Relaxed surfaces of CsGdTe4 (P4/nbm)

Miller indices refer to the conventional cell with roughly a = 6.9 Å, c = 9.4 Å. A slab's termination, or an adsorbate's site, needn't be the most stable one. Unless it was free, the lattice is the bulk crystal's, which may come from another functional.

A (001) slab (8 Cs, 8 Gd and 32 Te atoms), relaxed in r2SCAN+rVV10:
48
Lattice="9.7278 0 0 0 9.7278 0 0 0 35.2295" pbc="T T F"
Cs 4.864 2.432 8.497
Cs 0 7.296 8.497
Te 1.031 0.033 11.059
Te 7.329 1.401 11.058
Te 2.398 3.463 11.058
Te 8.697 4.831 11.059
Te 5.895 4.897 11.059
Te 2.465 6.265 11.058
Te 7.262 8.327 11.058
Te 3.833 9.694 11.059
Gd 0 2.432 12.901
Gd 4.864 2.432 12.901
Gd 0 7.296 12.901
Gd 4.864 7.296 12.901
Te 5.896 0.005 14.738
Te 2.437 1.4 14.739
Te 7.291 3.464 14.739
Te 1.032 4.869 14.738
Te 3.832 4.859 14.738
Te 7.301 6.264 14.739
Te 2.427 8.328 14.739
Te 8.696 9.723 14.738
Cs 0 2.432 17.61
Cs 4.864 2.432 17.62
Cs 0 7.296 17.62
Cs 4.864 7.296 17.61
Te 1.032 0.005 20.491
Te 7.301 1.4 20.49
Te 2.427 3.464 20.49
Te 5.896 4.869 20.491
Te 8.696 4.859 20.491
Te 2.437 6.264 20.49
Te 7.291 8.328 20.49
Te 3.832 9.723 20.491
Gd 0 2.432 22.329
Gd 4.864 2.432 22.328
Gd 0 7.296 22.328
Gd 4.864 7.296 22.329
Te 5.895 0.033 24.17
Te 2.465 1.401 24.172
Te 7.262 3.463 24.172
Te 3.833 4.831 24.17
Te 1.031 4.897 24.17
Te 7.329 6.265 24.172
Te 2.398 8.327 24.172
Te 8.697 9.694 24.17
Cs 0 2.432 26.733
Cs 4.864 7.296 26.733

A (110) slab (8 Cs, 8 Gd and 32 Te atoms), relaxed in r2SCAN+rVV10:
48
Lattice="9.4247 0 0 0 9.7278 0 0 0 35.8355" pbc="T T F"
Te 3.906 4.865 8.342
Te 5.519 9.726 8.342
Te 2.991 0.001 9.371
Te 6.433 4.863 9.371
Cs 0 2.432 10.534
Cs 0 7.296 10.532
Gd 4.712 2.432 10.648
Gd 4.712 7.296 10.647
Te 6.531 0 11.521
Te 2.894 4.864 11.521
Te 2.85 1.404 13.055
Te 6.575 3.46 13.055
Te 6.575 6.268 13.055
Te 2.85 8.323 13.055
Te 6.604 0 14.391
Te 2.821 4.864 14.391
Cs 0 2.432 15.529
Gd 4.712 2.432 15.471
Cs 0 7.296 15.528
Gd 4.712 7.296 15.471
Te 2.889 0 16.518
Te 6.535 4.864 16.518
Te 6.527 1.397 17.92
Te 2.898 3.467 17.92
Te 2.898 6.261 17.92
Te 6.527 8.33 17.92
Te 2.89 0 19.321
Te 6.535 4.864 19.321
Cs 0 2.432 20.311
Cs 0 7.296 20.31
Gd 4.712 2.432 20.369
Gd 4.712 7.296 20.369
Te 6.604 0 21.449
Te 2.821 4.864 21.449
Te 2.85 1.405 22.784
Te 6.574 3.459 22.784
Te 6.575 6.268 22.784
Te 2.85 8.323 22.784
Te 6.531 0 24.319
Te 2.894 4.864 24.319
Gd 4.712 2.432 25.192
Gd 4.712 7.296 25.192
Cs 0 2.432 25.307
Cs 0 7.296 25.306
Te 6.434 4.865 26.468
Te 2.99 9.727 26.468
Te 5.517 0.003 27.498
Te 3.907 4.861 27.498

A (112) slab (8 Cs, 8 Gd and 32 Te atoms, net moment 1.5 μB), relaxed in r2SCAN+rVV10 with the first 20 atoms held:
48
Lattice="9.7278 0 0 0 13.5446 0 0 0 29.1762" pbc="T T F"
Te 0 0.325 12.269
Te 0 7.816 13.01
Te 3.464 12.864 13.243
Te 6.264 12.864 13.243
Cs 2.432 3.065 13.614
Cs 7.296 3.065 13.614
Gd 2.432 9.837 13.614
Gd 7.296 9.837 13.614
Te 3.464 6.81 13.985
Te 6.264 6.81 13.985
Te 0 11.858 14.217
Te 0 5.805 14.959
Te 4.864 10.376 15.653
Te 4.864 4.323 16.395
Te 1.4 9.371 16.627
Te 8.328 9.371 16.627
Gd 2.432 6.344 16.998
Gd 7.296 6.344 16.998
Cs 2.432 13.116 16.998
Cs 7.296 13.116 16.998
Te 0 13.006 8.251
Te 4.864 11.313 9.502
Te 4.864 1.339 9.61
Te 1.392 2.649 9.793
Te 8.335 2.649 9.793
Cs 2.353 6.503 10.104
Cs 7.375 6.503 10.104
Gd 2.314 13.193 10.283
Gd 7.414 13.193 10.283
Te 1.393 10.194 10.596
Te 8.335 10.194 10.596
Te 4.864 3.831 10.812
Te 4.864 9.336 11.497
Te 1.39 3.312 17.14
Te 8.338 3.312 17.14
Te 4.864 8.376 17.631
Te 4.864 2.288 18.328
Te 0 6.833 19.104
Gd 2.239 2.768 20.016
Gd 7.489 2.768 20.016
Te 3.467 5.761 20.031
Te 6.261 5.761 20.031
Te 0 0.676 20.085
Cs 2.446 9.745 20.344
Cs 7.282 9.745 20.344
Te 3.443 0.062 20.887
Te 6.285 0.062 20.887
Te 0 4.764 21.012

A (112) slab (8 Cs, 8 Gd and 32 Te atoms), relaxed in r2SCAN+rVV10:
48
Lattice="9.7278 0 0 0 13.5446 0 0 0 30.612" pbc="T T F"
Te 0 13 8.315
Te 4.864 1.225 9.596
Te 4.864 11.83 9.598
Te 1.405 2.795 9.946
Te 8.323 2.795 9.946
Cs 2.386 6.624 10.234
Cs 7.342 6.624 10.234
Gd 2.196 13.353 10.41
Gd 7.532 13.353 10.41
Te 1.409 10.284 10.64
Te 8.319 10.284 10.64
Te 4.864 9.517 11.447
Te 0 0.392 12.6
Te 0 7.841 13.052
Te 3.465 12.964 13.329
Te 6.263 12.964 13.329
Cs 2.518 3.111 13.603
Cs 7.209 3.111 13.603
Gd 2.468 9.897 13.629
Gd 7.26 9.897 13.629
Te 3.461 6.887 13.935
Te 6.267 6.887 13.935
Te 0 11.76 14.345
Te 0 5.769 14.947
Te 4.864 10.421 15.685
Te 4.864 4.43 16.287
Te 1.403 9.304 16.697
Te 8.325 9.304 16.697
Gd 2.396 6.294 17.003
Gd 7.332 6.294 17.003
Cs 2.345 13.08 17.028
Cs 7.383 13.08 17.028
Te 1.399 3.227 17.302
Te 8.328 3.227 17.302
Te 4.864 8.349 17.58
Te 4.864 2.254 18.031
Te 0 6.673 19.185
Te 3.455 5.906 19.991
Te 6.273 5.906 19.991
Gd 2.668 2.836 20.221
Gd 7.06 2.836 20.221
Cs 2.478 9.566 20.398
Cs 7.25 9.566 20.398
Te 3.459 13.394 20.685
Te 6.269 13.394 20.685
Te 0 1.418 21.033
Te 0 4.359 21.032
Te 4.864 3.188 22.316

A (212) slab (16 Cs, 16 Gd and 64 Te atoms, net moment 2 μB), relaxed in r2SCAN+rVV10 with the first 38 atoms held:
96
Lattice="16.6759 0 0 -6.0226 20.7622 0 0 0 26.7722" pbc="T T F"
Te 1.816 5.093 11.507
Te 9.534 7.315 11.489
Te 7.142 15.474 11.507
Te -1.816 17.696 11.489
Te 12.371 4.892 11.685
Te 1.022 15.274 11.685
Te -0.264 1.507 12.036
Te 5.063 11.888 12.036
Cs 4.256 8.071 12.142
Gd 12.594 8.071 12.142
Gd 1.245 18.452 12.142
Cs 9.583 18.452 12.142
Te 7.9 9.465 12.231
Te -3.449 19.846 12.231
Te 9.124 0.031 13.342
Te -2.225 10.412 13.342
Gd 4.43 1.425 13.43
Cs 12.768 1.425 13.43
Cs 1.419 11.806 13.43
Gd 9.757 11.806 13.43
Te 0.612 7.989 13.537
Te 5.939 18.37 13.537
Te 4.653 4.604 13.888
Te 9.98 14.985 13.888
Te 7.49 2.181 14.083
Te 15.208 4.403 14.065
Te 12.817 12.562 14.083
Te 3.859 14.785 14.065
Te 1.37 1.981 14.26
Te 6.696 12.362 14.26
Te 10.737 8.976 14.612
Te -0.612 19.357 14.612
Gd 1.593 5.16 14.718
Cs 9.931 5.16 14.718
Cs -1.419 15.541 14.718
Gd 6.919 15.541 14.718
Te 13.575 6.554 14.807
Te 2.225 16.935 14.807
Te 4.371 11.207 7.748
Cs 1.715 7.063 8.213
Te 0.435 3.304 8.328
Te 14.658 6.083 8.301
Te -4.15 18.5 8.258
Te 14.454 2.559 8.537
Te 5.501 8.856 8.602
Gd -1.192 18.011 8.618
Te 9.866 10.437 8.74
Te 4.744 0.313 8.759
Te 12.898 8.073 9.016
Te 6.198 14.384 8.959
Te 1.815 18.227 9.067
Te 9.155 20.675 9.06
Cs 10.057 0.508 9.4
Te -0.669 14.953 9.442
Te 10.716 4.577 9.527
Cs -1.444 11.152 9.479
Te 2.503 12.287 9.489
Gd 1.617 0.52 9.611
Gd 7.022 11.349 9.678
Cs 12.254 15.142 10.41
Te 3.426 2.96 10.699
Cs 7.051 4.411 10.756
Te 8.998 13.379 10.848
Gd -1.183 4.439 10.877
Te 11.553 10.994 10.865
Te 6.354 0.641 11.014
Gd 3.971 14.702 10.989
Te -0.963 7.637 11.246
Te 4.276 17.892 11.222
Te 3.488 7.521 15.833
Te 8.799 17.965 15.892
Gd 4.165 19.196 15.925
Gd -1.17 8.788 15.979
Te 6.335 4.991 16.09
Cs 7.113 9.043 16.192
Cs -4.095 19.107 16.21
Te 4.047 1.588 16.733
Te 1.818 9.536 16.654
Te 10.83 1.636 16.776
Te 9.667 12.163 16.842
Te 1.109 19.777 16.845
Te 12.393 9.172 16.906
Gd 9.991 15.179 16.865
Te 7 20.009 16.939
Gd 7.073 2.117 17.012
Te -0.886 11.688 17.119
Gd 12.834 12.271 17.059
Cs 15.547 2.155 17.195
Te 2.327 3.757 17.347
Te -0.16 6.09 17.297
Te 5.088 16.365 17.254
Cs 2.994 13.247 17.525
Te 7.129 14.393 17.616
Te -3.86 15.225 17.703
Cs 12.716 5.546 18.337
Te 9.393 3.352 18.505

A (212) slab (16 Cs, 16 Gd and 64 Te atoms), relaxed in r2SCAN+rVV10 with the first 48 atoms held:
96
Lattice="16.6759 0 0 -6.0226 20.7622 0 0 0 25.5728" pbc="T T F"
Te 8.776 8.766 10.766
Te -2.573 19.147 10.766
Gd 4.082 10.16 10.854
Cs 12.42 10.16 10.854
Cs 1.071 20.541 10.854
Gd 9.409 20.541 10.854
Te 11.613 6.343 10.961
Te 0.264 16.724 10.961
Te 15.654 2.957 11.312
Te 4.305 13.339 11.312
Te 1.816 0.535 11.507
Te 9.534 2.757 11.489
Te 7.142 10.916 11.507
Te -1.816 13.138 11.489
Te 12.371 0.335 11.685
Te 1.022 10.716 11.685
Te 5.063 7.33 12.036
Te 10.389 17.711 12.036
Cs 4.256 3.513 12.142
Gd 12.594 3.513 12.142
Gd 1.245 13.895 12.142
Cs 9.583 13.895 12.142
Te 7.9 4.908 12.231
Te -3.449 15.289 12.231
Te 14.451 5.854 13.342
Te 3.101 16.235 13.342
Cs 1.419 7.248 13.43
Gd 9.757 7.248 13.43
Gd -1.593 17.629 13.43
Cs 6.745 17.629 13.43
Te 0.612 3.431 13.537
Te 5.939 13.812 13.537
Te 4.653 0.046 13.888
Te 9.98 10.427 13.888
Te 12.817 8.004 14.083
Te 3.859 10.227 14.065
Te 1.468 18.385 14.083
Te 9.185 20.608 14.065
Te 6.696 7.804 14.26
Te -4.653 18.185 14.26
Te 10.737 4.419 14.612
Te -0.612 14.8 14.612
Gd 1.593 0.602 14.718
Cs 9.931 0.602 14.718
Cs -1.419 10.983 14.718
Gd 6.919 10.983 14.718
Te 13.575 1.996 14.807
Te 2.225 12.377 14.807
Cs 1.836 2.357 8.118
Cs 7.162 12.739 8.118
Te 14.72 1.245 8.253
Te 6.919 3.547 8.323
Te 3.371 11.626 8.253
Te 12.245 13.928 8.323
Te 5.748 9.143 8.372
Te -5.601 19.525 8.372
Gd 9.846 2.952 8.579
Gd -1.503 13.334 8.579
Te 10.015 6.01 8.7
Te -1.334 16.391 8.7
Te 12.981 3.395 8.88
Te 3.945 5.728 8.904
Te 1.632 13.776 8.88
Te 9.272 16.109 8.904
Te 10.706 0.001 9.421
Te -0.643 10.382 9.421
Cs -1.405 6.449 9.474
Cs 3.921 16.83 9.474
Gd 6.936 6.473 9.585
Gd -4.413 16.854 9.585
Te 2.238 7.709 9.766
Te 7.565 18.09 9.766
Te 3.436 3.053 15.807
Te 8.763 13.434 15.807
Gd 15.414 4.288 15.988
Gd 4.065 14.669 15.988
Cs 7.08 4.313 16.099
Cs 12.406 14.694 16.099
Te 6.318 0.379 16.152
Te 11.644 10.76 16.152
Te 1.729 5.034 16.669
Te 9.369 7.367 16.692
Te 7.056 15.415 16.669
Te -1.98 17.748 16.692
Te 12.335 4.751 16.873
Te 0.986 15.133 16.873
Gd 12.504 7.809 16.993
Gd 1.155 18.19 16.993
Te -0.073 1.618 17.201
Te -1.244 7.215 17.249
Te 5.253 11.999 17.201
Te 4.083 17.596 17.25
Te 7.631 9.517 17.319
Te -3.719 19.898 17.32
Cs 3.839 8.404 17.455
Cs 9.165 18.785 17.455

A (111) slab (12 Cs, 12 Gd and 48 Te atoms), relaxed in r2SCAN+rVV10 with the first 28 atoms held:
72
Lattice="9.7278 0 0 0 21.2116 0 0 0 29.3467" pbc="T T F"
Cs 2.432 8.375 12.512
Cs 7.296 8.375 12.512
Cs 2.432 18.981 12.512
Cs 7.296 18.981 12.512
Te 0 0.795 12.913
Te 4.864 11.401 12.913
Te 1.4 4.707 13.356
Te 8.328 4.707 13.356
Te 3.464 15.313 13.356
Te 6.264 15.313 13.356
Te 4.864 4.065 14.6
Te 0 14.671 14.6
Gd 2.432 1.957 14.673
Gd 7.296 1.957 14.673
Te 0 10.455 14.746
Gd 2.432 12.563 14.673
Gd 7.296 12.563 14.673
Te 4.864 21.06 14.746
Te 3.464 9.813 15.991
Te 6.264 9.813 15.991
Te 1.4 20.418 15.991
Te 8.328 20.418 15.991
Te 0 3.119 16.434
Te 4.864 13.725 16.434
Cs 2.432 6.145 16.834
Cs 7.296 6.145 16.834
Cs 2.432 16.75 16.834
Cs 7.296 16.75 16.834
Cs 6.44 10.547 7.977
Cs 8.159 21.151 7.978
Te 5.326 2.746 8.83
Te 0.164 5.095 8.789
Te 9.266 13.352 8.83
Te 4.699 15.7 8.788
Te 6.54 6.879 8.909
Te 8.051 17.484 8.908
Te 3.735 6.784 9.168
Te 1.128 17.39 9.169
Te 9.696 2.404 10.394
Gd 2.588 4.095 10.404
Gd 7.357 4.407 10.438
Te 4.895 13.008 10.394
Gd 2.277 14.701 10.404
Gd 7.235 15.012 10.438
Te 5.977 1.381 11.177
Te 8.615 11.987 11.177
Te 3.199 1.293 11.721
Te 1.665 11.899 11.721
Te 4.754 5.458 12.122
Te 0.11 16.064 12.122
Te 9.618 9.062 17.225
Te 4.974 19.668 17.225
Te 6.528 2.621 17.626
Te 8.063 13.227 17.626
Te 3.751 2.533 18.17
Te 1.113 13.139 18.17
Gd 2.493 10.113 18.909
Gd 7.451 10.425 18.943
Gd 2.371 20.719 18.909
Gd 7.14 21.03 18.943
Te 0.031 1.51 18.953
Te 4.833 12.117 18.953
Te 8.6 7.736 20.178
Te 5.993 18.342 20.178
Te 1.677 7.642 20.438
Te 3.188 18.247 20.438
Te 4.402 1.168 20.517
Te 0.461 11.773 20.516
Te 5.028 9.426 20.559
Te 9.563 20.03 20.558
Cs 1.568 3.975 21.369
Cs 3.288 14.579 21.37

A (113) slab (16 Cs, 16 Gd and 64 Te atoms), relaxed in r2SCAN+rVV10 with the first 40 atoms held:
96
Lattice="9.7278 0 0 0 34.7414 0 0 0 26.9359" pbc="T T F"
Te 0 6.774 11.615
Te 4.864 24.145 11.615
Te 1.4 16.886 11.922
Te 8.328 16.886 11.922
Te 3.464 34.257 11.922
Te 6.264 34.257 11.922
Gd 2.432 2.557 12.148
Gd 7.296 2.557 12.148
Gd 2.432 19.927 12.148
Gd 7.296 19.927 12.148
Te 3.464 5.598 12.375
Te 6.264 5.598 12.375
Te 1.4 22.969 12.375
Te 8.328 22.969 12.375
Te 4.864 15.71 12.682
Te 0 33.081 12.682
Te 0 4.422 13.134
Te 4.864 21.792 13.134
Cs 2.432 9.199 13.468
Cs 7.296 9.199 13.468
Cs 2.432 26.57 13.468
Cs 7.296 26.57 13.468
Te 0 13.977 13.802
Te 4.864 31.348 13.802
Te 4.864 2.688 14.254
Te 0 20.059 14.254
Te 3.464 12.801 14.561
Te 6.264 12.801 14.561
Te 1.4 30.171 14.561
Te 8.328 30.171 14.561
Gd 2.432 15.842 14.787
Gd 7.296 15.842 14.787
Gd 2.432 33.212 14.787
Gd 7.296 33.212 14.787
Te 1.4 1.512 15.013
Te 8.328 1.512 15.013
Te 3.464 18.883 15.013
Te 6.264 18.883 15.013
Te 0 11.624 15.321
Te 4.864 28.995 15.321
Cs 2.367 0.424 8.204
Cs 7.231 17.795 8.204
Te 4.823 4.939 8.502
Te 9.687 22.31 8.502
Te 4.785 10.763 8.932
Te 9.649 28.134 8.932
Te 1.652 9.693 9.139
Te 6.516 27.064 9.139
Te 8.354 3.591 9.257
Te 1.403 3.846 9.259
Te 3.49 20.962 9.257
Te 6.266 21.217 9.259
Te 8.547 9.257 9.487
Te 3.683 26.627 9.487
Gd 7.311 6.511 9.682
Gd 2.521 6.778 9.72
Gd 2.447 23.882 9.682
Gd 7.385 24.149 9.72
Te 4.888 2.542 9.985
Te 0.024 19.913 9.985
Te 5.012 8.538 10.536
Te 0.149 25.909 10.536
Cs 2.433 13.189 10.791
Cs 7.296 30.56 10.791
Cs 7.343 12.916 10.861
Cs 2.479 30.287 10.861
Te 9.701 0.694 11.146
Te 4.837 18.065 11.146
Te 4.891 0.334 15.79
Te 0.027 17.705 15.79
Cs 7.295 5.209 16.145
Cs 2.385 5.483 16.075
Cs 2.431 22.58 16.145
Cs 7.248 22.853 16.075
Te 4.715 9.861 16.4
Te 9.579 27.231 16.4
Te 4.84 15.856 16.951
Te 9.704 33.227 16.951
Gd 7.206 11.62 17.216
Gd 2.342 28.991 17.216
Gd 2.417 11.887 17.254
Gd 7.281 29.258 17.254
Te 1.181 9.142 17.449
Te 6.044 26.513 17.449
Te 8.325 14.552 17.677
Te 1.374 14.808 17.679
Te 3.461 31.923 17.677
Te 6.238 32.178 17.679
Te 8.076 8.706 17.797
Te 3.212 26.076 17.797
Te 4.943 7.636 18.003
Te 0.079 25.006 18.003
Te 4.905 13.46 18.434
Te 0.041 30.83 18.434
Cs 2.497 0.604 18.732
Cs 7.361 17.975 18.732

A (210) slab (16 Cs, 16 Gd and 64 Te atoms), relaxed in r2SCAN+rVV10:
96
Lattice="9.4247 0 0 0 30.7619 0 0 0 28.0322" pbc="T T F"
Te 6.41 8.393 8.107
Te 6.41 23.773 8.107
Te 6.337 12.156 8.179
Te 6.337 27.537 8.179
Cs 9.392 14.805 8.544
Cs 9.392 30.186 8.544
Te 5.061 5.963 8.587
Te 5.061 21.344 8.587
Te 6.431 1.857 8.698
Te 6.431 17.238 8.698
Gd 5.042 14.558 9.314
Gd 5.042 29.939 9.314
Te 2.78 3.714 9.846
Te 3.025 7.413 9.776
Cs 9.379 10.011 9.831
Te 2.78 19.095 9.846
Te 3.025 22.794 9.776
Cs 9.379 25.392 9.831
Gd 4.896 10.113 10.162
Te 2.824 12.588 10.229
Gd 4.896 25.494 10.162
Te 2.824 27.969 10.229
Te 2.831 1.041 10.636
Te 2.831 16.422 10.636
Te 6.499 2.774 11.342
Te 6.499 18.155 11.342
Cs 9.365 5.449 11.499
Cs 9.365 20.83 11.499
Te 6.849 14.42 11.677
Te 6.849 29.801 11.677
Gd 4.627 5.439 11.757
Te 6.597 8.06 11.768
Gd 4.627 20.82 11.757
Te 6.597 23.441 11.768
Te 6.656 11.693 12.249
Te 6.656 27.074 12.249
Te 2.901 9.781 12.771
Te 2.901 25.162 12.771
Te 2.877 13.454 12.941
Te 2.877 28.835 12.941
Gd 4.672 0.862 13.268
Cs 0.023 1.015 13.328
Gd 4.672 16.243 13.268
Cs 0.023 16.396 13.328
Te 2.822 3.548 13.511
Te 2.822 18.929 13.511
Te 2.826 7.16 13.737
Te 2.826 22.541 13.737
Te 6.599 5.145 14.296
Te 6.599 20.526 14.296
Te 6.603 8.757 14.521
Te 6.603 24.138 14.521
Cs 9.402 11.289 14.704
Cs 9.402 26.67 14.704
Gd 4.753 11.443 14.764
Gd 4.753 26.824 14.764
Te 6.548 14.232 15.092
Te 6.548 29.613 15.092
Te 6.524 2.524 15.262
Te 6.524 17.905 15.262
Te 2.768 0.611 15.783
Te 2.768 15.992 15.783
Te 2.827 4.245 16.264
Gd 4.798 6.866 16.276
Te 2.827 19.626 16.264
Gd 4.798 22.247 16.276
Te 2.576 13.266 16.355
Te 2.576 28.647 16.355
Cs 0.059 6.856 16.534
Cs 0.059 22.237 16.534
Te 2.926 9.531 16.69
Te 2.926 24.912 16.69
Te 6.594 11.264 17.396
Te 6.594 26.645 17.396
Te 6.6 15.097 17.804
Te 6.6 30.478 17.804
Gd 4.528 2.191 17.87
Gd 4.529 17.572 17.87
Cs 0.045 2.294 18.202
Te 6.644 8.591 18.186
Cs 0.045 17.675 18.202
Te 6.644 23.972 18.186
Te 6.4 4.891 18.256
Te 6.4 20.272 18.256
Gd 4.383 13.127 18.718
Gd 4.383 28.508 18.718
Te 2.994 10.448 19.334
Te 2.994 25.829 19.334
Te 4.363 6.342 19.445
Te 4.363 21.723 19.445
Cs 0.033 12.881 19.488
Cs 0.033 28.262 19.488
Te 3.087 0.149 19.853
Te 3.014 3.912 19.925
Te 3.087 15.53 19.853
Te 3.014 19.293 19.925

A (101) slab (8 Cs, 8 Gd and 32 Te atoms), relaxed in r2SCAN+rVV10 with the first 20 atoms held:
48
Lattice="13.5446 0 0 6.558 11.851 0 0 0 26.8836" pbc="T T F"
Cs 3.493 4.056 11.253
Gd 10.266 4.056 11.253
Gd 6.772 9.981 11.253
Cs 13.545 9.981 11.253
Te 9.726 0.895 11.538
Te 6.233 6.82 11.538
Te 2.236 0.471 12.147
Te 12.287 6.397 12.147
Te 8.244 5.707 13.137
Te 18.296 11.633 13.137
Te 14.298 5.284 13.746
Te 10.805 11.209 13.746
Cs 6.987 2.123 14.031
Gd 13.759 2.123 14.031
Gd 10.266 8.048 14.031
Cs 17.038 8.048 14.031
Te 10.732 3.181 14.316
Te 7.239 9.107 14.316
Te 3.241 2.758 14.925
Te 13.292 8.683 14.925
Te 10.641 3.479 8.112
Te 7.147 9.404 8.112
Cs 13.604 5.775 8.436
Cs 10.111 11.701 8.436
Te 7.339 1.057 8.603
Te 17.39 6.983 8.603
Gd 10.466 0.607 8.686
Gd 6.973 6.532 8.686
Te 13.495 0.674 9.361
Te 10.002 6.6 9.361
Te 7.1 3.459 10.048
Te 17.151 9.384 10.048
Te 13.312 2.982 11.012
Te 9.818 8.907 11.012
Te 10.645 5.462 15.948
Te 7.152 11.388 15.948
Gd 3.635 0.121 16.693
Gd 13.686 6.047 16.693
Cs 10.3 0.14 17.003
Cs 6.807 6.066 17.003
Te 13.123 2.874 17.156
Te 9.63 8.799 17.156
Te 2.963 4.515 17.278
Te 13.015 10.44 17.278
Te 6.272 1.455 17.584
Te 16.323 7.381 17.584
Te 1.79 1.915 18.578
Te 11.841 7.84 18.578
